Relaxed point defects in TiFeGe2 (Pbam)

Each is one defect in a periodic cell, named by the atoms that it adds and removes. Nearby atoms may have rearranged, and its site needn't be the most stable one. Unless it was free, the lattice is the bulk crystal's, which may come from another functional.

Al in place of one Ti atom (AlFe24Ge48Ti23), relaxed in r2SCAN:
96
Lattice="8.9863 0 7.8423 0 -9.8085 -7.8423 17.9727 -19.6171 -15.6846" pbc="T T T"
Ge 17.634 -25.715 -19.609
Ti 23.983 -28.983 -17.608
Fe 21.727 -26.935 -17.623
Ti 19.498 -24.962 -17.578
Ti 16.45 -24.074 -17.576
Fe 14.227 -22.1 -17.618
Ge 25.664 -28.497 -15.684
Ti 23.995 -26.314 -15.684
Ge 21.233 -25.47 -15.684
Ge 18.325 -23.344 -15.684
Ti 16.461 -21.402 -15.684
Ge 13.833 -20.784 -15.684
Fe 26.22 -27.017 -13.76
Fe 22.471 -24.517 -13.769
Fe 17.976 -19.609 -13.78
Ti 14.997 -19.174 -13.759
Fe 18.714 -22.04 -13.736
Fe 8.243 -17.198 -13.746
Ge 20.927 -22.712 -13.027
Ge 16.435 -21.422 -13.024
Ge 10.53 -17.812 -13.043
Ge 15.022 -16.511 -13.029
Ge 23.701 -23.632 -11.767
Ge 22.79 -20.814 -11.767
Ge 19.208 -20.501 -11.766
Ge 16.758 -18.734 -11.765
Ge 13.149 -18.421 -11.762
Ge 8.65 -15.907 -11.758
Ge 12.252 -15.586 -11.766
Ge 20.928 -22.715 -10.497
Ge 25.421 -21.423 -10.501
Ge 19.516 -17.812 -10.483
Ge 15.025 -16.512 -10.499
Fe 17.973 -19.617 -9.768
Fe 17.229 -17.198 -9.78
Fe 12.737 -17.128 -9.776
Fe 13.489 -14.709 -9.774
Fe 5.235 -12.289 -9.775
Fe 9.733 -12.229 -9.773
Ti 20.939 -20.058 -9.728
Ti 15.01 -19.173 -9.748
Ti 10.523 -15.161 -9.717
Ti 7.466 -14.268 -9.735
Ge 16.738 -18.673 -7.842
Ge 22.121 -18.436 -7.841
Ti 19.491 -17.823 -7.841
Ti 14.996 -16.5 -7.841
Ge 17.625 -15.887 -7.841
Ge 12.292 -15.628 -7.841
Ge 14.71 -13.766 -7.841
Ge 9.344 -13.541 -7.841
Ti 11.965 -12.903 -7.841
Ti 7.472 -11.6 -7.841
Ge 4.842 -10.982 -7.841
Ge 10.215 -10.749 -7.841
Ti 2.964 -10.244 -5.973
Ti 11.953 -10.249 -5.954
Fe 21.728 -17.126 -5.902
Ti 19.498 -15.154 -5.948
Fe 13.489 -14.709 -5.908
Ti 16.451 -14.265 -5.948
Fe 14.228 -12.291 -5.907
Fe 9.733 -12.228 -5.91
Fe 8.987 -9.809 -5.915
Ti 6.024 -9.364 -5.935
Ge 11.942 -12.906 -5.186
Ge 7.449 -11.614 -5.187
Ge 1.544 -7.999 -5.165
Ge 6.04 -6.703 -5.183
Ge 14.714 -13.822 -3.916
Ge 18.315 -13.524 -3.911
Ge 13.803 -11.004 -3.915
Ge 10.222 -10.692 -3.917
Ge 7.771 -8.927 -3.917
Ge 4.163 -8.613 -3.92
Ge 3.266 -5.778 -3.917
Ge 11.941 -12.904 -2.656
Ge 16.435 -11.614 -2.653
Ge 10.53 -7.999 -2.678
Ge 6.035 -6.702 -2.654
Ti 11.95 -10.243 -1.868
Fe 8.99 -9.801 -1.903
Fe 8.248 -7.4 -1.924
Fe 4.498 -4.9 -1.914
Ge 13.173 -8.624 0.001
Al 10.518 -8.03 -0.002
Ge 8.62 -6.067 0.001
Ge 5.734 -3.955 0.001
Ti 2.986 -3.126 0.001
Ge 1.217 -0.994 0.001
Fe 12.738 -7.32 1.936
Ti 10.523 -5.352 1.877
Ti 7.466 -4.46 1.894
Fe 5.236 -2.481 1.935
Ge 9.327 -3.715 3.913
Fe 9.727 -2.422 5.896

Al in place of one Fe atom (AlFe23Ge48Ti24, net moment 3.5 μB), relaxed in r2SCAN:
96
Lattice="8.9863 0 7.8423 0 -9.8085 -7.8423 17.9727 -19.6171 -15.6846" pbc="T T T"
Fe 17.229 -27.043 -21.578
Ge 17.643 -25.712 -19.615
Ti 23.969 -28.981 -17.606
Fe 21.717 -26.942 -17.619
Ti 19.494 -24.967 -17.581
Ti 16.451 -24.069 -17.577
Fe 14.216 -22.104 -17.626
Ge 25.677 -28.427 -15.727
Ti 23.971 -26.297 -15.69
Ge 21.225 -25.473 -15.686
Ge 18.327 -23.338 -15.668
Ti 16.458 -21.392 -15.68
Ge 13.83 -20.794 -15.687
Fe 22.466 -24.521 -13.77
Al 17.973 -19.617 -13.789
Ti 15.018 -19.194 -13.786
Fe 8.241 -17.208 -13.752
Fe 18.717 -22 -13.736
Ge 20.92 -22.725 -13.035
Ge 16.392 -21.492 -13.008
Ge 10.531 -17.816 -13.027
Ge 15.025 -16.509 -13.035
Ge 23.695 -23.638 -11.766
Ge 22.784 -20.817 -11.77
Ge 13.162 -18.418 -11.77
Ge 8.667 -15.909 -11.776
Ge 12.25 -15.597 -11.766
Ge 19.278 -20.582 -11.701
Ge 16.668 -18.652 -11.701
Ge 20.923 -22.728 -10.498
Ge 25.413 -21.416 -10.495
Ge 19.512 -17.831 -10.501
Ge 15.022 -16.507 -10.498
Fe 17.973 -19.617 -9.788
Fe 17.235 -17.18 -9.77
Fe 12.743 -17.13 -9.783
Fe 13.48 -14.713 -9.757
Fe 5.242 -12.292 -9.777
Fe 9.724 -12.246 -9.77
Ti 20.96 -20.065 -9.711
Ti 10.509 -15.166 -9.734
Ti 7.465 -14.267 -9.738
Ge 16.749 -18.673 -7.85
Ge 22.123 -18.439 -7.836
Ti 19.488 -17.826 -7.84
Ti 14.997 -16.503 -7.84
Ge 17.626 -15.881 -7.836
Ge 12.243 -15.664 -7.843
Ge 14.716 -13.761 -7.843
Ge 9.333 -13.545 -7.836
Ti 11.962 -12.922 -7.84
Ti 7.471 -11.6 -7.84
Ge 4.836 -10.986 -7.836
Ge 10.21 -10.752 -7.85
Ti 16.453 -14.276 -5.954
Ti 11.947 -10.252 -5.954
Ti 6.026 -9.365 -5.954
Fe 21.725 -17.129 -5.906
Ti 19.491 -15.168 -5.949
Fe 13.48 -14.713 -5.924
Fe 14.199 -12.3 -5.909
Fe 9.731 -12.217 -5.909
Ti 2.954 -10.231 -5.944
Fe 8.986 -9.809 -5.92
Ge 11.93 -12.912 -5.186
Ge 7.441 -11.609 -5.185
Ge 1.581 -7.934 -5.165
Ge 6.042 -6.705 -5.186
Ge 14.705 -13.834 -3.924
Ge 18.303 -13.522 -3.93
Ge 13.774 -11.011 -3.922
Ge 10.205 -10.69 -3.918
Ge 7.767 -8.927 -3.918
Ge 4.199 -8.606 -3.922
Ge 3.267 -5.783 -3.924
Ge 11.937 -12.916 -2.659
Ge 16.433 -11.595 -2.658
Ge 10.532 -8.01 -2.653
Ge 6.035 -6.701 -2.659
Ti 11.976 -10.254 -1.921
Fe 8.986 -9.809 -1.904
Ti 14.986 -9.361 -1.869
Fe 8.251 -7.368 -1.948
Fe 4.493 -4.904 -1.916
Fe 0.736 -2.44 -1.948
Ge 13.129 -8.632 -0.003
Ti 10.501 -8.034 0.005
Ge 8.632 -6.088 0.016
Ge 5.734 -3.953 -0.001
Ti 2.988 -3.128 -0.005
Ge 1.282 -0.998 -0.042
Fe 12.76 -7.317 1.933
Ti 10.506 -5.342 1.888
Ti 7.468 -4.449 1.893
Fe 5.234 -2.488 1.937
Ge 9.305 -3.708 3.909

Al in place of one Ge atom (AlFe24Ge47Ti24), relaxed in r2SCAN:
96
Lattice="8.9863 0 7.8423 0 -9.8085 -7.8423 17.9727 -19.6171 -15.6846" pbc="T T T"
Fe 17.235 -26.99 -21.579
Ge 17.66 -25.608 -19.606
Fe 21.716 -26.942 -17.622
Fe 14.241 -22.106 -17.621
Ti 19.488 -24.975 -17.537
Ti 16.445 -24.093 -17.527
Ge 25.726 -28.474 -15.676
Ti 23.984 -26.312 -15.687
Ge 21.241 -25.468 -15.676
Ge 18.318 -23.351 -15.659
Ti 16.456 -21.406 -15.667
Ge 13.826 -20.795 -15.684
Fe 22.476 -24.517 -13.758
Fe 17.965 -19.612 -13.757
Ti 15.001 -19.17 -13.791
Fe 18.715 -22.03 -13.733
Fe 8.239 -17.209 -13.743
Ge 20.934 -22.714 -13.024
Ge 16.417 -21.42 -13.023
Ge 10.532 -17.815 -13.025
Ge 15.027 -16.512 -13.028
Ge 23.739 -23.646 -11.763
Ge 22.835 -20.812 -11.763
Ge 19.199 -20.495 -11.763
Ge 16.74 -18.713 -11.763
Ge 13.161 -18.42 -11.763
Ge 8.641 -15.909 -11.763
Ge 12.258 -15.596 -11.763
Ge 20.934 -22.714 -10.503
Ge 25.459 -21.464 -10.482
Ge 19.507 -17.809 -10.502
Ge 15.027 -16.512 -10.499
Fe 17.965 -19.612 -9.77
Fe 17.235 -17.182 -9.79
Fe 12.743 -17.13 -9.778
Fe 13.489 -14.708 -9.768
Fe 5.21 -12.3 -9.784
Ti 20.951 -20.058 -9.746
Ti 15.001 -19.17 -9.736
Ti 24.004 -19.191 -9.735
Ti 10.517 -15.16 -9.744
Ti 7.452 -14.271 -9.744
Ge 16.74 -18.666 -7.851
Ge 12.255 -15.659 -7.851
Ge 9.332 -13.543 -7.868
Ti 11.959 -12.921 -7.857
Ti 7.47 -11.598 -7.86
Ge 10.227 -10.742 -7.864
Ge 22.121 -18.443 -7.845
Ti 19.496 -17.822 -7.842
Ti 14.998 -16.503 -7.84
Ge 17.623 -15.896 -7.826
Ge 14.7 -13.766 -7.829
Ge 4.84 -10.987 -7.843
Fe 9.74 -12.198 -5.97
Ti 11.953 -10.253 -5.951
Fe 21.729 -17.13 -5.907
Ti 19.504 -15.16 -5.941
Fe 13.464 -14.719 -5.915
Ti 16.439 -14.271 -5.94
Fe 14.196 -12.3 -5.9
Fe 8.992 -9.801 -5.934
Ti 6.032 -9.382 -5.95
Ge 11.889 -12.934 -5.198
Ge 7.487 -11.656 -5.203
Ge 1.535 -8.001 -5.183
Ge 6.026 -6.719 -5.184
Ge 14.692 -13.835 -3.921
Ge 18.31 -13.531 -3.921
Ge 13.774 -11.015 -3.921
Ge 10.201 -10.751 -3.921
Ge 7.77 -8.957 -3.921
Ge 4.15 -8.626 -3.921
Ge 3.22 -5.786 -3.921
Ge 16.417 -11.612 -2.661
Ge 10.532 -8.007 -2.659
Ge 6.026 -6.719 -2.658
Ge 11.889 -12.934 -2.644
Fe 18.715 -12.221 -1.951
Ti 11.953 -10.253 -1.891
Fe 8.992 -9.801 -1.908
Fe 8.239 -7.401 -1.941
Fe 4.478 -4.91 -1.928
Fe 0.754 -2.39 -1.872
Ge 13.135 -8.635 0.002
Ti 10.509 -8.014 0
Ge 8.637 -6.087 -0.016
Ge 5.714 -3.957 -0.013
Ti 2.973 -3.112 0.015
Ge 1.241 -0.934 0.022
Ti 7.458 -4.476 1.842
Fe 12.73 -7.325 1.938
Ti 10.501 -5.358 1.852
Fe 5.255 -2.489 1.936
Ti 2.979 -0.441 1.904
Al 9.345 -3.583 3.921
